Relaxed crystal structures

Ba15YbHf16O48 (Cm), relaxed in r2SCAN0:
{"group": "Cm", "cell": {"a": 16.625, "b": 16.621, "c": 11.753, "beta": 134.97}, "sites": [["Ba", "2a", 0, 0, 0], ["Ba", "2a", 0.0004, 0, 0.503], ["Ba", "2a", 0.2493, 0, 0.0003], ["Ba", "2a", 0.2506, 0, 0.5018], ["Ba", "2a", 0.4988, 0, 0.9982], ["Ba", "2a", 0.5014, 0, 0.5027], ["Ba", "2a", 0.7508, 0, 0.0006], ["Ba", "4b", 0.0004, 0.2494, 0.0006], ["Ba", "4b", 0.0011, 0.2496, 0.5038], ["Ba", "4b", 0.2493, 0.2502, 0.9998], ["Ba", "4b", 0.2513, 0.2506, 0.5027], ["Yb", "2a", 0.7218, 0, 0.4572], ["Hf", "4b", 0.0004, 0.3746, 0.2518], ["Hf", "4b", 0.0007, 0.1248, 0.2518], ["Hf", "4b", 0.0009, 0.3749, 0.7518], ["Hf", "4b", 0.2503, 0.1253, 0.7513], ["Hf", "4b", 0.2505, 0.125, 0.2519], ["Hf", "4b", 0.2513, 0.3752, 0.2534], ["Hf", "4b", 0.2514, 0.3762, 0.7507], ["Hf", "4b", 0.499, 0.3761, 0.7506], ["O", "2a", 0.0019, 0, 0.7512], ["O", "2a", 0.2528, 0, 0.2565], ["O", "2a", 0.2533, 0, 0.757], ["O", "2a", 0.4989, 0, 0.7478], ["O", "2a", 0.5047, 0, 0.2514], ["O", "2a", 0.7529, 0, 0.2665], ["O", "2a", 0.7558, 0, 0.7638], ["O", "2a", 0.9989, 0, 0.247], ["O", "4b", 0.004, 0.2501, 0.7576], ["O", "4b", 0.005, 0.2504, 0.2598], ["O", "4b", 0.1252, 0.3749, 0.75], ["O", "4b", 0.1259, 0.1224, 0.5021], ["O", "4b", 0.1256, 0.1251, 0.2516], ["O", "4b", 0.126, 0.1253, 0.7523], ["O", "4b", 0.1263, 0.3782, 0.0032], ["O", "4b", 0.1273, 0.1232, 0.0028], ["O", "4b", 0.1287, 0.3783, 0.258], ["O", "4b", 0.1301, 0.3822, 0.5023], ["O", "4b", 0.2472, 0.2503, 0.7452], ["O", "4b", 0.2484, 0.2503, 0.2483], ["O", "4b", 0.3754, 0.3717, 0.0026], ["O", "4b", 0.3761, 0.1251, 0.7526], ["O", "4b", 0.3755, 0.1272, 0.5023], ["O", "4b", 0.3762, 0.372, 0.503], ["O", "4b", 0.376, 0.3765, 0.2532], ["O", "4b", 0.3767, 0.1273, 0.0028], ["O", "4b", 0.3777, 0.1241, 0.2551], ["O", "4b", 0.3789, 0.3735, 0.7577]]}

Ba15TmHf16O48 (Cm), relaxed in r2SCAN0:
{"group": "Cm", "cell": {"a": 16.617, "b": 16.598, "c": 11.749, "beta": 134.87}, "sites": [["Ba", "2a", 0, 0, 0], ["Ba", "2a", 0.0001, 0, 0.5048], ["Ba", "2a", 0.2462, 0, 0.9996], ["Ba", "2a", 0.2488, 0, 0.502], ["Ba", "2a", 0.4921, 0, 0.5023], ["Ba", "2a", 0.4989, 0, 0], ["Ba", "2a", 0.7497, 0, 0.0059], ["Ba", "4b", 0.2462, 0.2512, 0.9998], ["Ba", "4b", 0.2516, 0.2502, 0.5044], ["Ba", "4b", 0.499, 0.2514, 0.5042], ["Ba", "4b", 0.4991, 0.2519, 0.9976], ["Tm", "2a", 0.689, 0, 0.4676], ["Hf", "4b", 0.248, 0.1259, 0.2518], ["Hf", "4b", 0.2488, 0.1251, 0.7505], ["Hf", "4b", 0.2509, 0.3754, 0.752], ["Hf", "4b", 0.2513, 0.3775, 0.2575], ["Hf", "4b", 0.4955, 0.1277, 0.2476], ["Hf", "4b", 0.4983, 0.3761, 0.7504], ["Hf", "4b", 0.4992, 0.3758, 0.2522], ["Hf", "4b", 0.4999, 0.125, 0.7535], ["O", "2a", 0.0013, 0, 0.7577], ["O", "2a", 0.2535, 0, 0.7521], ["O", "2a", 0.2551, 0, 0.2526], ["O", "2a", 0.495, 0, 0.752], ["O", "2a", 0.5015, 0, 0.2679], ["O", "2a", 0.7541, 0, 0.7234], ["O", "2a", 0.7638, 0, 0.2508], ["O", "2a", 0.9944, 0, 0.2546], ["O", "4b", 0.0072, 0.2506, 0.7551], ["O", "4b", 0.0093, 0.2508, 0.2529], ["O", "4b", 0.122, 0.3756, 0.0049], ["O", "4b", 0.1232, 0.1253, 0.5016], ["O", "4b", 0.1241, 0.1188, 0.252], ["O", "4b", 0.1253, 0.1256, 0.0031], ["O", "4b", 0.1259, 0.3824, 0.7522], ["O", "4b", 0.1283, 0.122, 0.7577], ["O", "4b", 0.1285, 0.3842, 0.4998], ["O", "4b", 0.1363, 0.3979, 0.2779], ["O", "4b", 0.2396, 0.2514, 0.2518], ["O", "4b", 0.2437, 0.2513, 0.748], ["O", "4b", 0.3732, 0.1295, 0.7491], ["O", "4b", 0.3727, 0.3667, 0.2486], ["O", "4b", 0.374, 0.3788, 0.9997], ["O", "4b", 0.3752, 0.1256, 0.5026], ["O", "4b", 0.3752, 0.1317, 0.2526], ["O", "4b", 0.3765, 0.3668, 0.7534], ["O", "4b", 0.3793, 0.1243, 0.0036], ["O", "4b", 0.3812, 0.3718, 0.5041]]}

Ba15CuHf16O48 (I4mm), relaxed in r2SCAN0:
{"group": "I4mm", "cell": {"a": 11.774, "c": 16.661}, "sites": [["Ba", "2a", 0, 0, 0], ["Ba", "2a", 0, 0, 0.2356], ["Ba", "2a", 0, 0, 0.4866], ["Ba", "4b", 0, 0.5, 0.2312], ["Ba", "4b", 0, 0.5, 0.487], ["Ba", "8c", 0.2485, 0.2485, 0.4865], ["Ba", "8c", 0.249, 0.249, 0.7329], ["Cu", "2a", 0, 0, 0.8256], ["Hf", "8d", 0.2463, 0, 0.6111], ["Hf", "8d", 0.2489, 0, 0.3598], ["Hf", "8d", 0.252, 0, 0.1093], ["Hf", "8d", 0.2535, 0, 0.8574], ["O", "8c", 0.1158, 0.1158, 0.8498], ["O", "8c", 0.1239, 0.1239, 0.3575], ["O", "8c", 0.1249, 0.1249, 0.1104], ["O", "8c", 0.1301, 0.1301, 0.6053], ["O", "8d", 0.2441, 0, 0.9824], ["O", "8d", 0.2491, 0, 0.4835], ["O", "8d", 0.2535, 0, 0.2339], ["O", "8d", 0.265, 0, 0.7331], ["O", "16e", 0.124, 0.3755, 0.1058], ["O", "16e", 0.1275, 0.3715, 0.8605]]}

Ba15Hf16GeO48 (R3m), relaxed in PBEsol:
{"group": "R3m", "cell": {"a": 11.748, "c": 28.853}, "sites": [["Ba", "3a", 0, 0, 0], ["Ba", "3a", 0, 0, 0.2464], ["Ba", "3a", 0, 0, 0.4976], ["Ba", "9b", 0.1634, 0.8366, 0.5812], ["Ba", "9b", 0.1654, 0.8346, 0.0793], ["Ba", "9b", 0.168, 0.832, 0.33], ["Ba", "9b", 0.1688, 0.8312, 0.8295], ["Hf", "3a", 0, 0, 0.1211], ["Hf", "3a", 0, 0, 0.3716], ["Hf", "3a", 0, 0, 0.6235], ["Hf", "3a", 0, 0, 0.8762], ["Hf", "9b", 0.1646, 0.8354, 0.7051], ["Hf", "9b", 0.1661, 0.8339, 0.4531], ["Hf", "9b", 0.1671, 0.8329, 0.205], ["Hf", "9b", 0.1672, 0.8328, 0.9555], ["Ge", "3a", 0, 0, 0.7771], ["O", "9b", 0.0827, 0.9173, 0.4136], ["O", "9b", 0.0836, 0.9164, 0.1628], ["O", "9b", 0.085, 0.915, 0.9103], ["O", "9b", 0.087, 0.913, 0.6592], ["O", "9b", 0.2499, 0.7501, 0.9968], ["O", "9b", 0.2507, 0.7493, 0.2457], ["O", "9b", 0.2505, 0.7495, 0.7458], ["O", "9b", 0.2579, 0.7421, 0.4893], ["O", "18c", 0.0006, 0.2495, 0.2467], ["O", "18c", 0.0036, 0.2542, 0.4974], ["O", "18c", 0.0738, 0.4063, 0.4122], ["O", "18c", 0.0863, 0.4192, 0.6623]]}

Ba15PbHf16O48 (Cm), relaxed in PBEsol:
{"group": "Cm", "cell": {"a": 16.615, "b": 16.608, "c": 11.757, "beta": 134.96}, "sites": [["Ba", "2a", 0, 0, 0], ["Ba", "2a", 0.0015, 0, 0.5018], ["Ba", "2a", 0.2495, 0, 0.9981], ["Ba", "2a", 0.2529, 0, 0.5031], ["Ba", "2a", 0.5015, 0, 0.9991], ["Ba", "2a", 0.75, 0, 0.9988], ["Ba", "2a", 0.7527, 0, 0.5032], ["Ba", "4b", 0.0004, 0.2498, 0.9982], ["Ba", "4b", 0.0018, 0.2504, 0.5026], ["Ba", "4b", 0.2496, 0.2508, 0.9989], ["Ba", "4b", 0.2533, 0.2497, 0.5044], ["Pb", "2a", 0.4904, 0, 0.4633], ["Hf", "4b", 0.0011, 0.1248, 0.2511], ["Hf", "4b", 0.0013, 0.1253, 0.7516], ["Hf", "4b", 0.0023, 0.3738, 0.251], ["Hf", "4b", 0.0017, 0.3761, 0.7499], ["Hf", "4b", 0.25, 0.3757, 0.7506], ["Hf", "4b", 0.2511, 0.1249, 0.2526], ["Hf", "4b", 0.2515, 0.1252, 0.7513], ["Hf", "4b", 0.2516, 0.3749, 0.251], ["O", "2a", 0.0081, 0, 0.7543], ["O", "2a", 0.0113, 0, 0.256], ["O", "2a", 0.242, 0, 0.2506], ["O", "2a", 0.2439, 0, 0.7475], ["O", "2a", 0.5089, 0, 0.7628], ["O", "2a", 0.5128, 0, 0.2649], ["O", "2a", 0.7428, 0, 0.2489], ["O", "2a", 0.7479, 0, 0.7515], ["O", "4b", 0.1259, 0.1306, 0.7506], ["O", "4b", 0.1256, 0.1331, 0.2503], ["O", "4b", 0.1261, 0.3681, 0.2512], ["O", "4b", 0.127, 0.1271, 0.5017], ["O", "4b", 0.1273, 0.3721, 0.502], ["O", "4b", 0.1265, 0.3728, 0.0022], ["O", "4b", 0.1285, 0.1261, 0.0027], ["O", "4b", 0.129, 0.3668, 0.7569], ["O", "4b", 0.2598, 0.25, 0.7566], ["O", "4b", 0.2616, 0.2496, 0.2544], ["O", "4b", 0.3738, 0.1256, 0.5022], ["O", "4b", 0.3756, 0.1219, 0.003], ["O", "4b", 0.3759, 0.3761, 0.5017], ["O", "4b", 0.3765, 0.3768, 0.002], ["O", "4b", 0.3773, 0.38, 0.7534], ["O", "4b", 0.3769, 0.3829, 0.2524], ["O", "4b", 0.3776, 0.1201, 0.7542], ["O", "4b", 0.3804, 0.1128, 0.2596], ["O", "4b", 0.4904, 0.2497, 0.2482], ["O", "4b", 0.4948, 0.25, 0.7504]]}

Ba15MnHf16O48 (I4mm), relaxed in PBEsol:
{"group": "I4mm", "cell": {"a": 11.755, "c": 16.624}, "sites": [["Ba", "2a", 0, 0, 0], ["Ba", "2a", 0, 0, 0.2408], ["Ba", "2a", 0, 0, 0.4923], ["Ba", "4b", 0, 0.5, 0.2374], ["Ba", "4b", 0, 0.5, 0.4929], ["Ba", "8c", 0.2484, 0.2484, 0.4923], ["Ba", "8c", 0.2492, 0.2492, 0.7392], ["Mn", "2a", 0, 0, 0.8073], ["Hf", "8d", 0.2468, 0, 0.6168], ["Hf", "8d", 0.2491, 0, 0.3657], ["Hf", "8d", 0.2513, 0, 0.1152], ["Hf", "8d", 0.2532, 0, 0.8642], ["O", "8c", 0.1175, 0.1175, 0.8563], ["O", "8c", 0.1242, 0.1242, 0.3633], ["O", "8c", 0.125, 0.125, 0.1168], ["O", "8c", 0.1296, 0.1296, 0.6122], ["O", "8d", 0.2432, 0, 0.9888], ["O", "8d", 0.2482, 0, 0.4898], ["O", "8d", 0.254, 0, 0.24], ["O", "8d", 0.2629, 0, 0.7394], ["O", "16e", 0.1241, 0.3756, 0.1117], ["O", "16e", 0.1271, 0.3723, 0.867]]}

Ba15CuHf16O48 (I4mm), relaxed in PBEsol:
{"group": "I4mm", "cell": {"a": 11.757, "c": 16.632}, "sites": [["Ba", "2a", 0, 0, 0], ["Ba", "2a", 0, 0, 0.2351], ["Ba", "2a", 0, 0, 0.486], ["Ba", "4b", 0, 0.5, 0.2305], ["Ba", "4b", 0, 0.5, 0.4866], ["Ba", "8c", 0.2483, 0.2483, 0.4862], ["Ba", "8c", 0.2492, 0.2492, 0.7323], ["Cu", "2a", 0, 0, 0.8268], ["Hf", "8d", 0.2464, 0, 0.6106], ["Hf", "8d", 0.249, 0, 0.3594], ["Hf", "8d", 0.252, 0, 0.1087], ["Hf", "8d", 0.2535, 0, 0.857], ["O", "8c", 0.1172, 0.1172, 0.849], ["O", "8c", 0.1239, 0.1239, 0.3565], ["O", "8c", 0.125, 0.125, 0.111], ["O", "8c", 0.1304, 0.1304, 0.6053], ["O", "8d", 0.2425, 0, 0.9822], ["O", "8d", 0.248, 0, 0.4833], ["O", "8d", 0.2549, 0, 0.2336], ["O", "8d", 0.2664, 0, 0.7328], ["O", "16e", 0.124, 0.3757, 0.1047], ["O", "16e", 0.1275, 0.3716, 0.861]]}

Ba15PdHf16O48 (Imm2), relaxed in PBEsol:
{"group": "Imm2", "cell": {"a": 11.715, "b": 16.498, "c": 11.821}, "sites": [["Ba", "2a", 0, 0, 0], ["Ba", "2a", 0, 0, 0.4998], ["Ba", "2b", 0, 0.5, 0.0129], ["Ba", "4c", 0.2463, 0, 0.2543], ["Ba", "4c", 0.2506, 0, 0.7469], ["Ba", "4d", 0, 0.2489, 0.0038], ["Ba", "4d", 0, 0.2522, 0.4968], ["Ba", "8e", 0.2467, 0.2516, 0.2494], ["Pd", "2b", 0, 0.5, 0.5858], ["Hf", "4d", 0, 0.1255, 0.249], ["Hf", "4d", 0, 0.1265, 0.75], ["Hf", "4d", 0, 0.3766, 0.2529], ["Hf", "4d", 0, 0.3776, 0.7563], ["Hf", "8e", 0.2477, 0.3787, 0.4958], ["Hf", "8e", 0.2489, 0.1266, 0.5006], ["O", "2a", 0, 0, 0.2581], ["O", "2a", 0, 0, 0.7646], ["O", "2b", 0, 0.5, 0.2467], ["O", "2b", 0, 0.5, 0.8006], ["O", "4c", 0.2292, 0, 0.9742], ["O", "4c", 0.2525, 0, 0.4882], ["O", "4d", 0, 0.2498, 0.2379], ["O", "4d", 0, 0.254, 0.7258], ["O", "8e", 0.1147, 0.4034, 0.6151], ["O", "8e", 0.1235, 0.1298, 0.3755], ["O", "8e", 0.124, 0.1369, 0.875], ["O", "8e", 0.1238, 0.3772, 0.1213], ["O", "8e", 0.1252, 0.1174, 0.6256], ["O", "8e", 0.1294, 0.1203, 0.126], ["O", "8e", 0.1297, 0.3627, 0.8697], ["O", "8e", 0.1306, 0.366, 0.3669], ["O", "8e", 0.24, 0.2526, 0.5173]]}

Ba15Hf16SnO48 (I4mm), relaxed in r2SCAN0:
{"group": "I4mm", "cell": {"a": 11.768, "c": 16.641}, "sites": [["Ba", "2a", 0, 0, 0], ["Ba", "2a", 0, 0, 0.2452], ["Ba", "2a", 0, 0, 0.4974], ["Ba", "4b", 0, 0.5, 0.2424], ["Ba", "4b", 0, 0.5, 0.498], ["Ba", "8c", 0.2485, 0.2485, 0.4971], ["Ba", "8c", 0.2495, 0.2495, 0.7439], ["Hf", "8d", 0.2468, 0, 0.6216], ["Hf", "8d", 0.249, 0, 0.3707], ["Hf", "8d", 0.2508, 0, 0.1202], ["Hf", "8d", 0.2537, 0, 0.8696], ["Sn", "2a", 0, 0, 0.7846], ["O", "8c", 0.1169, 0.1169, 0.8626], ["O", "8c", 0.1243, 0.1243, 0.3693], ["O", "8c", 0.1251, 0.1251, 0.1208], ["O", "8c", 0.1301, 0.1301, 0.6158], ["O", "8d", 0.2456, 0, 0.9939], ["O", "8d", 0.25, 0, 0.4947], ["O", "8d", 0.252, 0, 0.2451], ["O", "8d", 0.2602, 0, 0.7447], ["O", "16e", 0.124, 0.3755, 0.118], ["O", "16e", 0.1268, 0.3726, 0.8712]]}

Ba15Hf16SnO48 (R3m), no spin, relaxed in r2SCAN0:
{"group": "R3m", "cell": {"a": 11.765, "c": 28.853}, "sites": [["Ba", "3a", 0, 0, 0], ["Ba", "3a", 0, 0, 0.2474], ["Ba", "3a", 0, 0, 0.4986], ["Ba", "9b", 0.1642, 0.8358, 0.5817], ["Ba", "9b", 0.1656, 0.8344, 0.0804], ["Ba", "9b", 0.168, 0.832, 0.331], ["Ba", "9b", 0.1686, 0.8314, 0.8306], ["Hf", "3a", 0, 0, 0.1221], ["Hf", "3a", 0, 0, 0.3723], ["Hf", "3a", 0, 0, 0.6244], ["Hf", "3a", 0, 0, 0.876], ["Hf", "9b", 0.1649, 0.8351, 0.7059], ["Hf", "9b", 0.1657, 0.8343, 0.4545], ["Hf", "9b", 0.167, 0.833, 0.206], ["Hf", "9b", 0.1671, 0.8329, 0.9563], ["Sn", "3a", 0, 0, 0.7701], ["O", "9b", 0.0829, 0.9171, 0.4142], ["O", "9b", 0.0835, 0.9165, 0.1639], ["O", "9b", 0.0842, 0.9158, 0.9121], ["O", "9b", 0.0867, 0.9133, 0.6605], ["O", "9b", 0.25, 0.75, 0.9974], ["O", "9b", 0.2505, 0.7495, 0.2468], ["O", "9b", 0.2504, 0.7496, 0.747], ["O", "9b", 0.2559, 0.7441, 0.4917], ["O", "18c", 0.0003, 0.2498, 0.2475], ["O", "18c", 0.0024, 0.2525, 0.498], ["O", "18c", 0.0765, 0.4095, 0.4136], ["O", "18c", 0.0852, 0.4186, 0.6636]]}

Ba15LuHf16O48 (Cm), relaxed in r2SCAN0:
{"group": "Cm", "cell": {"a": 16.618, "b": 16.599, "c": 11.749, "beta": 134.87}, "sites": [["Ba", "2a", 0, 0, 0], ["Ba", "2a", 0.0002, 0, 0.5049], ["Ba", "2a", 0.2463, 0, 0.9997], ["Ba", "2a", 0.2489, 0, 0.5021], ["Ba", "2a", 0.4922, 0, 0.5024], ["Ba", "2a", 0.499, 0, 0], ["Ba", "2a", 0.7498, 0, 0.0059], ["Ba", "4b", 0.2462, 0.2512, 0.9998], ["Ba", "4b", 0.2516, 0.2502, 0.5044], ["Ba", "4b", 0.4991, 0.2514, 0.5043], ["Ba", "4b", 0.4991, 0.2519, 0.9976], ["Lu", "2a", 0.6891, 0, 0.4675], ["Hf", "4b", 0.248, 0.1259, 0.2519], ["Hf", "4b", 0.2489, 0.125, 0.7506], ["Hf", "4b", 0.251, 0.3754, 0.7521], ["Hf", "4b", 0.2514, 0.3775, 0.2575], ["Hf", "4b", 0.4954, 0.1278, 0.2476], ["Hf", "4b", 0.4984, 0.3761, 0.7505], ["Hf", "4b", 0.4992, 0.3758, 0.2522], ["Hf", "4b", 0.5, 0.125, 0.7535], ["O", "2a", 0.0013, 0, 0.7576], ["O", "2a", 0.2536, 0, 0.7521], ["O", "2a", 0.2552, 0, 0.2527], ["O", "2a", 0.4951, 0, 0.752], ["O", "2a", 0.501, 0, 0.2676], ["O", "2a", 0.7542, 0, 0.7237], ["O", "2a", 0.764, 0, 0.2508], ["O", "2a", 0.9944, 0, 0.2547], ["O", "4b", 0.0073, 0.2506, 0.7552], ["O", "4b", 0.0094, 0.2508, 0.2528], ["O", "4b", 0.122, 0.3756, 0.005], ["O", "4b", 0.1233, 0.1254, 0.5016], ["O", "4b", 0.1242, 0.1188, 0.2521], ["O", "4b", 0.1253, 0.1256, 0.0032], ["O", "4b", 0.1261, 0.3824, 0.7524], ["O", "4b", 0.1284, 0.122, 0.7578], ["O", "4b", 0.1284, 0.3839, 0.4998], ["O", "4b", 0.1365, 0.398, 0.2781], ["O", "4b", 0.2396, 0.2515, 0.2519], ["O", "4b", 0.2438, 0.2513, 0.7482], ["O", "4b", 0.3733, 0.1295, 0.7491], ["O", "4b", 0.3728, 0.3666, 0.2487], ["O", "4b", 0.3741, 0.3788, 0.9998], ["O", "4b", 0.3753, 0.1256, 0.5026], ["O", "4b", 0.3751, 0.1318, 0.2525], ["O", "4b", 0.3765, 0.3668, 0.7535], ["O", "4b", 0.3794, 0.1243, 0.0036], ["O", "4b", 0.3814, 0.3718, 0.5042]]}

Ba15CrHf16O48 (I4mm), relaxed in r2SCAN0:
{"group": "I4mm", "cell": {"a": 11.78, "c": 16.654}, "sites": [["Ba", "2a", 0, 0, 0], ["Ba", "2a", 0, 0, 0.2365], ["Ba", "2a", 0, 0, 0.4879], ["Ba", "4b", 0, 0.5, 0.2324], ["Ba", "4b", 0, 0.5, 0.4882], ["Ba", "8c", 0.2485, 0.2485, 0.4875], ["Ba", "8c", 0.2489, 0.2489, 0.7342], ["Cr", "2a", 0, 0, 0.8179], ["Hf", "8d", 0.2464, 0, 0.6122], ["Hf", "8d", 0.2489, 0, 0.361], ["Hf", "8d", 0.2518, 0, 0.1105], ["Hf", "8d", 0.2541, 0, 0.8588], ["O", "8c", 0.1175, 0.1175, 0.85], ["O", "8c", 0.1241, 0.1241, 0.3585], ["O", "8c", 0.1249, 0.1249, 0.1115], ["O", "8c", 0.1299, 0.1299, 0.6068], ["O", "8d", 0.2435, 0, 0.9835], ["O", "8d", 0.2486, 0, 0.4847], ["O", "8d", 0.2535, 0, 0.235], ["O", "8d", 0.2648, 0, 0.7342], ["O", "16e", 0.124, 0.3754, 0.1067], ["O", "16e", 0.1271, 0.3723, 0.8618]]}

Ba15CaHf16O48 (Cm), relaxed in r2SCAN0:
{"group": "Cm", "cell": {"a": 16.625, "b": 16.621, "c": 11.753, "beta": 134.96}, "sites": [["Ba", "2a", 0, 0, 0], ["Ba", "2a", 0.0004, 0, 0.5031], ["Ba", "2a", 0.249, 0, 0.0001], ["Ba", "2a", 0.2507, 0, 0.5019], ["Ba", "2a", 0.4984, 0, 0.9974], ["Ba", "2a", 0.5014, 0, 0.5028], ["Ba", "2a", 0.7508, 0, 0.0006], ["Ba", "4b", 0.0003, 0.2492, 0.0004], ["Ba", "4b", 0.0012, 0.2495, 0.5042], ["Ba", "4b", 0.2491, 0.2503, 0.9995], ["Ba", "4b", 0.2514, 0.2507, 0.5029], ["Ca", "2a", 0.7153, 0, 0.4464], ["Hf", "4b", 0.0001, 0.3744, 0.2518], ["Hf", "4b", 0.0006, 0.1248, 0.2518], ["Hf", "4b", 0.001, 0.3748, 0.7519], ["Hf", "4b", 0.2504, 0.125, 0.2519], ["Hf", "4b", 0.2502, 0.1253, 0.7513], ["Hf", "4b", 0.2514, 0.3752, 0.2536], ["Hf", "4b", 0.2515, 0.3764, 0.7506], ["Hf", "4b", 0.4989, 0.3762, 0.7506], ["O", "2a", 0.0031, 0, 0.7524], ["O", "2a", 0.2531, 0, 0.2566], ["O", "2a", 0.2535, 0, 0.7574], ["O", "2a", 0.4989, 0, 0.7479], ["O", "2a", 0.5045, 0, 0.2512], ["O", "2a", 0.7534, 0, 0.2678], ["O", "2a", 0.7562, 0, 0.7659], ["O", "2a", 0.9986, 0, 0.2468], ["O", "4b", 0.0043, 0.2501, 0.758], ["O", "4b", 0.0057, 0.2504, 0.2604], ["O", "4b", 0.1252, 0.3748, 0.7502], ["O", "4b", 0.1258, 0.1223, 0.5021], ["O", "4b", 0.1256, 0.1248, 0.2518], ["O", "4b", 0.1263, 0.1254, 0.7528], ["O", "4b", 0.1262, 0.3783, 0.0035], ["O", "4b", 0.1274, 0.1233, 0.0031], ["O", "4b", 0.1294, 0.3796, 0.2596], ["O", "4b", 0.13, 0.3827, 0.5023], ["O", "4b", 0.2469, 0.2504, 0.7448], ["O", "4b", 0.2478, 0.2504, 0.2483], ["O", "4b", 0.3755, 0.3714, 0.0028], ["O", "4b", 0.3761, 0.1252, 0.7525], ["O", "4b", 0.3756, 0.1273, 0.5024], ["O", "4b", 0.3759, 0.3763, 0.253], ["O", "4b", 0.3769, 0.1275, 0.0029], ["O", "4b", 0.3768, 0.3715, 0.5033], ["O", "4b", 0.3777, 0.1244, 0.2551], ["O", "4b", 0.3793, 0.3732, 0.7585]]}
